Relaxed structures from a DFT study of the etch step *NbBr + *Br → NbBr2(g) (the Nb is an adatom, and takes Br from the terrace) on Nb(110) with 0.8 Br per nm² on its terrace

They can include metastable forms and reference structures, such as a clean host or a free molecule. Learned potentials proposed many of the starting structures, and made any amorphous part.

A slab (2 Br and 65 Nb atoms), relaxed in r2SCAN+rVV10 with the first 32 atoms held:
67
Lattice="11.4108 0 0 -3.8036 10.7582 0 0 0 22.5" pbc="T T F"
Nb 0.951 1.345 6
Nb 3.804 1.345 6
Nb 6.656 1.345 6
Nb 9.509 1.345 6
Nb 0 4.034 6
Nb 2.853 4.034 6
Nb 5.705 4.034 6
Nb 8.558 4.034 6
Nb -0.951 6.724 6
Nb 1.902 6.724 6
Nb 4.755 6.724 6
Nb 7.607 6.724 6
Nb -1.902 9.413 6
Nb 0.951 9.413 6
Nb 3.804 9.413 6
Nb 6.656 9.413 6
Nb 0 0 8.329
Nb 2.853 0 8.329
Nb 5.705 0 8.329
Nb 8.558 0 8.329
Nb -0.951 2.69 8.329
Nb 1.902 2.69 8.329
Nb 4.755 2.69 8.329
Nb 7.607 2.69 8.329
Nb -1.902 5.379 8.329
Nb 0.951 5.379 8.329
Nb 3.804 5.379 8.329
Nb 6.656 5.379 8.329
Nb -2.853 8.069 8.329
Nb 0 8.069 8.329
Nb 2.853 8.069 8.329
Nb 5.705 8.069 8.329
Nb 3.832 1.313 10.642
Nb 6.675 1.313 10.642
Nb 2.834 4.012 10.58
Nb 4.755 6.745 10.644
Nb 1.865 6.757 10.645
Nb -1.904 9.414 10.641
Nb 0.957 9.417 10.636
Nb 3.813 9.41 10.641
Nb 6.658 9.412 10.636
Nb 0.972 1.343 10.695
Nb 9.52 1.344 10.664
Nb 5.739 4.022 10.677
Nb 8.568 4.037 10.722
Nb -0.033 4.059 10.73
Nb -0.957 6.744 10.651
Nb 7.592 6.726 10.675
Nb 3.818 5.44 12.731
Nb 4.812 2.638 12.9
Nb 1.98 2.664 12.894
Nb -0.05 8.123 12.913
Nb 2.782 8.137 12.929
Nb 5.697 8.085 12.94
Nb 8.511 8.097 12.891
Nb -3.767 10.719 12.903
Nb -0.888 10.733 12.922
Nb 1.996 10.673 12.922
Nb 4.81 10.736 12.906
Nb 7.656 2.58 12.968
Nb 10.436 2.639 12.988
Nb 6.648 5.406 13.007
Nb -1.947 5.509 12.982
Nb 0.887 5.496 12.995
Nb 3.287 4.148 14.684
Br 8.255 4.219 15.022
Br 0.6 3.703 15.087

A slab (2 Br and 65 Nb atoms), relaxed in r2SCAN+rVV10 with the first 32 atoms held:
67
Lattice="11.4108 0 0 -3.8036 10.7582 0 0 0 22.5" pbc="T T F"
Nb 0.951 1.345 6
Nb 3.804 1.345 6
Nb 6.656 1.345 6
Nb 9.509 1.345 6
Nb 0 4.034 6
Nb 2.853 4.034 6
Nb 5.705 4.034 6
Nb 8.558 4.034 6
Nb -0.951 6.724 6
Nb 1.902 6.724 6
Nb 4.755 6.724 6
Nb 7.607 6.724 6
Nb -1.902 9.413 6
Nb 0.951 9.413 6
Nb 3.804 9.413 6
Nb 6.656 9.413 6
Nb 0 0 8.329
Nb 2.853 0 8.329
Nb 5.705 0 8.329
Nb 8.558 0 8.329
Nb -0.951 2.69 8.329
Nb 1.902 2.69 8.329
Nb 4.755 2.69 8.329
Nb 7.607 2.69 8.329
Nb -1.902 5.379 8.329
Nb 0.951 5.379 8.329
Nb 3.804 5.379 8.329
Nb 6.656 5.379 8.329
Nb -2.853 8.069 8.329
Nb 0 8.069 8.329
Nb 2.853 8.069 8.329
Nb 5.705 8.069 8.329
Nb -0.023 4.049 10.639
Nb 2.851 4.043 10.579
Nb 8.576 4.047 10.611
Nb 7.597 6.726 10.638
Nb -1.913 9.428 10.639
Nb 0.938 9.398 10.633
Nb 6.663 9.408 10.633
Nb 0.949 1.332 10.654
Nb 3.842 1.33 10.689
Nb 6.677 1.324 10.719
Nb 9.516 1.33 10.667
Nb 5.734 4.008 10.68
Nb -0.974 6.741 10.684
Nb 1.867 6.74 10.705
Nb 4.751 6.73 10.666
Nb 3.821 9.416 10.659
Nb 1.875 2.657 12.788
Nb 3.844 5.402 12.784
Nb 10.422 2.727 12.91
Nb 6.722 5.347 12.905
Nb 9.401 5.422 12.896
Nb 5.741 8.09 12.938
Nb 8.508 8.121 12.914
Nb 1.919 10.615 12.936
Nb -0.948 10.739 12.926
Nb 7.585 10.715 12.946
Nb 4.799 2.67 13.032
Nb 7.77 2.728 12.955
Nb 0.881 5.349 13.007
Nb 2.868 8.127 12.993
Nb -0.115 8.184 12.958
Nb 4.852 10.683 12.952
Nb 2.889 3.926 14.633
Br 6.597 1.385 14.947
Br 1.352 7.163 15.033

A slab (2 Br and 65 Nb atoms), relaxed in r2SCAN+rVV10 with the first 32 atoms held:
67
Lattice="11.4108 0 0 -3.8036 10.7582 0 0 0 22.5" pbc="T T F"
Nb 0.951 1.345 6
Nb 3.804 1.345 6
Nb 6.656 1.345 6
Nb 9.509 1.345 6
Nb 0 4.034 6
Nb 2.853 4.034 6
Nb 5.705 4.034 6
Nb 8.558 4.034 6
Nb -0.951 6.724 6
Nb 1.902 6.724 6
Nb 4.755 6.724 6
Nb 7.607 6.724 6
Nb -1.902 9.413 6
Nb 0.951 9.413 6
Nb 3.804 9.413 6
Nb 6.656 9.413 6
Nb 0 0 8.329
Nb 2.853 0 8.329
Nb 5.705 0 8.329
Nb 8.558 0 8.329
Nb -0.951 2.69 8.329
Nb 1.902 2.69 8.329
Nb 4.755 2.69 8.329
Nb 7.607 2.69 8.329
Nb -1.902 5.379 8.329
Nb 0.951 5.379 8.329
Nb 3.804 5.379 8.329
Nb 6.656 5.379 8.329
Nb -2.853 8.069 8.329
Nb 0 8.069 8.329
Nb 2.853 8.069 8.329
Nb 5.705 8.069 8.329
Nb 9.52 1.342 10.633
Nb 2.844 4.012 10.593
Nb 5.752 4.013 10.639
Nb 8.552 4.022 10.613
Nb 4.765 6.739 10.644
Nb 0.955 9.436 10.633
Nb 3.811 9.404 10.638
Nb 6.648 9.418 10.632
Nb 3.832 1.334 10.698
Nb 6.673 1.324 10.677
Nb 0.95 1.361 10.7
Nb -0.032 4.056 10.685
Nb -0.969 6.735 10.718
Nb 1.87 6.734 10.688
Nb 7.606 6.737 10.671
Nb -1.922 9.403 10.655
Nb 3.865 5.417 12.739
Nb 1.884 2.733 12.907
Nb 7.693 2.651 12.913
Nb 10.42 2.71 12.905
Nb 6.721 5.343 12.915
Nb 2.826 8.107 12.921
Nb 5.701 8.12 12.949
Nb -0.954 10.693 12.933
Nb 1.995 10.663 12.932
Nb 4.8 10.719 12.909
Nb 7.549 10.746 12.919
Nb 4.901 2.666 12.983
Nb 9.35 5.337 12.96
Nb 0.939 5.388 13.037
Nb 8.473 8.135 12.954
Nb -0.003 8.201 12.956
Nb 2.942 4.372 14.703
Br 3.4 1.65 15.043
Br -0.931 6.693 14.957

A slab (2 Br and 65 Nb atoms, net moment 0.6 μB), relaxed in r2SCAN+rVV10 with the first 32 atoms held:
67
Lattice="11.4108 0 0 -3.8036 10.7582 0 0 0 22.5" pbc="T T F"
Nb 0.951 1.345 6
Nb 3.804 1.345 6
Nb 6.656 1.345 6
Nb 9.509 1.345 6
Nb 0 4.034 6
Nb 2.853 4.034 6
Nb 5.705 4.034 6
Nb 8.558 4.034 6
Nb -0.951 6.724 6
Nb 1.902 6.724 6
Nb 4.755 6.724 6
Nb 7.607 6.724 6
Nb -1.902 9.413 6
Nb 0.951 9.413 6
Nb 3.804 9.413 6
Nb 6.656 9.413 6
Nb 0 0 8.329
Nb 2.853 0 8.329
Nb 5.705 0 8.329
Nb 8.558 0 8.329
Nb -0.951 2.69 8.329
Nb 1.902 2.69 8.329
Nb 4.755 2.69 8.329
Nb 7.607 2.69 8.329
Nb -1.902 5.379 8.329
Nb 0.951 5.379 8.329
Nb 3.804 5.379 8.329
Nb 6.656 5.379 8.329
Nb -2.853 8.069 8.329
Nb 0 8.069 8.329
Nb 2.853 8.069 8.329
Nb 5.705 8.069 8.329
Nb 9.52 1.341 10.633
Nb 2.845 4.013 10.601
Nb 5.752 4.013 10.637
Nb 8.552 4.021 10.612
Nb 4.764 6.74 10.643
Nb 0.955 9.435 10.634
Nb 3.81 9.404 10.637
Nb 6.648 9.419 10.632
Nb 3.832 1.334 10.699
Nb 6.672 1.323 10.674
Nb 0.948 1.361 10.699
Nb -0.032 4.055 10.688
Nb -0.97 6.733 10.716
Nb 1.871 6.733 10.688
Nb 7.605 6.738 10.67
Nb -1.921 9.403 10.654
Nb 3.863 5.411 12.749
Nb 7.688 2.648 12.91
Nb 1.886 2.736 12.91
Nb 10.42 2.71 12.908
Nb 6.717 5.342 12.914
Nb 2.825 8.098 12.923
Nb 5.697 8.117 12.941
Nb -0.954 10.69 12.935
Nb 1.995 10.664 12.929
Nb 4.797 10.72 12.909
Nb 7.551 10.75 12.91
Nb 4.896 2.668 12.977
Nb 9.347 5.335 12.958
Nb 0.934 5.391 13.031
Nb 8.475 8.133 12.951
Nb -0.003 8.201 12.959
Nb 2.898 4.381 14.737
Br -0.945 6.698 14.956
Br 3.407 1.656 15.053

A molecule (2 Br and 1 Nb atoms, net moment 3 μB), relaxed in r2SCAN+rVV10:
3
pbc="F F F"
Nb -0.118 -0.032 0.123
Br 0.771 -2.303 0.02
Br -0.653 2.335 -0.143

A slab (2 Br and 65 Nb atoms, net moment 0.4 μB), relaxed in r2SCAN+rVV10 with the first 32 atoms held:
67
Lattice="11.4108 0 0 -3.8036 10.7582 0 0 0 22.5" pbc="T T F"
Nb 0.951 1.345 6
Nb 3.804 1.345 6
Nb 6.656 1.345 6
Nb 9.509 1.345 6
Nb 0 4.034 6
Nb 2.853 4.034 6
Nb 5.705 4.034 6
Nb 8.558 4.034 6
Nb -0.951 6.724 6
Nb 1.902 6.724 6
Nb 4.755 6.724 6
Nb 7.607 6.724 6
Nb -1.902 9.413 6
Nb 0.951 9.413 6
Nb 3.804 9.413 6
Nb 6.656 9.413 6
Nb 0 0 8.329
Nb 2.853 0 8.329
Nb 5.705 0 8.329
Nb 8.558 0 8.329
Nb -0.951 2.69 8.329
Nb 1.902 2.69 8.329
Nb 4.755 2.69 8.329
Nb 7.607 2.69 8.329
Nb -1.902 5.379 8.329
Nb 0.951 5.379 8.329
Nb 3.804 5.379 8.329
Nb 6.656 5.379 8.329
Nb -2.853 8.069 8.329
Nb 0 8.069 8.329
Nb 2.853 8.069 8.329
Nb 5.705 8.069 8.329
Nb 0.959 1.332 10.642
Nb 0.003 4.038 10.636
Nb 2.805 4.036 10.618
Nb 5.687 4.017 10.601
Nb 8.611 4.01 10.644
Nb 7.62 6.749 10.642
Nb -1.901 9.418 10.627
Nb 6.67 9.401 10.648
Nb 6.689 1.336 10.721
Nb 9.531 1.315 10.672
Nb 3.794 1.366 10.697
Nb -0.955 6.738 10.651
Nb 1.873 6.745 10.69
Nb 4.733 6.746 10.701
Nb 0.94 9.432 10.655
Nb 3.79 9.42 10.696
Nb 6.731 5.4 12.726
Nb 2.804 0.018 12.92
Nb -0.866 2.648 12.913
Nb 1.874 2.726 12.915
Nb 4.709 2.779 12.913
Nb -1.812 5.332 12.917
Nb 0.807 5.44 12.916
Nb 3.709 5.355 12.944
Nb -2.862 8.095 12.939
Nb -0.046 8.143 12.915
Nb -3.74 10.704 12.907
Nb 4.838 10.685 12.913
Nb 7.778 2.661 12.976
Nb 5.736 8.095 13.022
Nb 2.744 8.162 12.968
Nb 1.881 10.752 12.967
Nb 5.613 4.559 14.755
Br 6.221 1.912 15.094
Br 4.254 6.986 15.126

A slab (2 Br and 65 Nb atoms, net moment 0.4 μB), relaxed in r2SCAN+rVV10 with the first 32 atoms held:
67
Lattice="11.4108 0 0 -3.8036 10.7582 0 0 0 22.5" pbc="T T F"
Nb 0.951 1.345 6
Nb 3.804 1.345 6
Nb 6.656 1.345 6
Nb 9.509 1.345 6
Nb 0 4.034 6
Nb 2.853 4.034 6
Nb 5.705 4.034 6
Nb 8.558 4.034 6
Nb -0.951 6.724 6
Nb 1.902 6.724 6
Nb 4.755 6.724 6
Nb 7.607 6.724 6
Nb -1.902 9.413 6
Nb 0.951 9.413 6
Nb 3.804 9.413 6
Nb 6.656 9.413 6
Nb 0 0 8.329
Nb 2.853 0 8.329
Nb 5.705 0 8.329
Nb 8.558 0 8.329
Nb -0.951 2.69 8.329
Nb 1.902 2.69 8.329
Nb 4.755 2.69 8.329
Nb 7.607 2.69 8.329
Nb -1.902 5.379 8.329
Nb 0.951 5.379 8.329
Nb 3.804 5.379 8.329
Nb 6.656 5.379 8.329
Nb -2.853 8.069 8.329
Nb 0 8.069 8.329
Nb 2.853 8.069 8.329
Nb 5.705 8.069 8.329
Nb 0.947 1.343 10.627
Nb 3.788 1.344 10.65
Nb 6.654 1.341 10.636
Nb 9.525 1.342 10.641
Nb 0.017 4.025 10.648
Nb 2.834 4.016 10.642
Nb 5.745 3.993 10.644
Nb 4.764 6.747 10.602
Nb 3.787 9.459 10.619
Nb 8.594 4.024 10.673
Nb -0.961 6.734 10.696
Nb 1.875 6.738 10.7
Nb 7.626 6.696 10.721
Nb -1.923 9.418 10.654
Nb 0.921 9.434 10.69
Nb 6.633 9.416 10.696
Nb 3.809 5.302 12.727
Nb 2.766 0.02 12.917
Nb 8.514 0.015 12.915
Nb 11.378 0.041 12.922
Nb 5.598 0.118 12.916
Nb -0.877 2.647 12.908
Nb 4.826 2.62 12.918
Nb 7.675 2.624 12.911
Nb 1.873 2.69 12.939
Nb -1.804 5.325 12.912
Nb 5.606 8.083 12.913
Nb 2.845 8.168 12.944
Nb 6.74 5.229 12.975
Nb 0.935 5.343 13.022
Nb -2.853 8.092 12.967
Nb -0.124 8.143 12.967
Nb 4.231 6.637 14.756
Br 6.933 6.944 15.093
Br 1.488 7.11 15.126

A slab (2 Br and 65 Nb atoms), relaxed in r2SCAN+rVV10 with the first 32 atoms held:
67
Lattice="11.4108 0 0 -3.8036 10.7582 0 0 0 22.5" pbc="T T F"
Nb 0.951 1.345 6
Nb 3.804 1.345 6
Nb 6.656 1.345 6
Nb 9.509 1.345 6
Nb 0 4.034 6
Nb 2.853 4.034 6
Nb 5.705 4.034 6
Nb 8.558 4.034 6
Nb -0.951 6.724 6
Nb 1.902 6.724 6
Nb 4.755 6.724 6
Nb 7.607 6.724 6
Nb -1.902 9.413 6
Nb 0.951 9.413 6
Nb 3.804 9.413 6
Nb 6.656 9.413 6
Nb 0 0 8.329
Nb 2.853 0 8.329
Nb 5.705 0 8.329
Nb 8.558 0 8.329
Nb -0.951 2.69 8.329
Nb 1.902 2.69 8.329
Nb 4.755 2.69 8.329
Nb 7.607 2.69 8.329
Nb -1.902 5.379 8.329
Nb 0.951 5.379 8.329
Nb 3.804 5.379 8.329
Nb 6.656 5.379 8.329
Nb -2.853 8.069 8.329
Nb 0 8.069 8.329
Nb 2.853 8.069 8.329
Nb 5.705 8.069 8.329
Nb 0.947 1.34 10.641
Nb 2.804 3.965 10.588
Nb 7.629 6.732 10.643
Nb 4.794 6.78 10.572
Nb 3.804 9.436 10.642
Nb 3.801 1.337 10.659
Nb 6.68 1.339 10.691
Nb 9.525 1.336 10.658
Nb -0.007 4.029 10.659
Nb 5.749 4.004 10.686
Nb 8.591 4.029 10.694
Nb -0.964 6.744 10.691
Nb 1.859 6.755 10.687
Nb -1.915 9.426 10.658
Nb 0.934 9.443 10.694
Nb 6.651 9.405 10.683
Nb 3.733 5.28 12.569
Nb 2.798 0.038 12.916
Nb 5.687 0.057 12.914
Nb -0.897 2.651 12.915
Nb -1.843 5.381 12.914
Nb 8.499 8.087 12.904
Nb 4.791 10.708 12.904
Nb 7.605 10.755 12.924
Nb 4.777 2.621 13.016
Nb 7.717 2.635 12.966
Nb 1.898 2.684 12.954
Nb 0.879 5.377 13.016
Nb 6.717 5.429 12.966
Nb 5.626 7.957 12.982
Nb 2.88 8.142 12.966
Nb -0.088 8.155 12.966
Nb 4.138 5.853 14.726
Br 6.109 3.896 15.136
Br 1.637 7.058 15.136
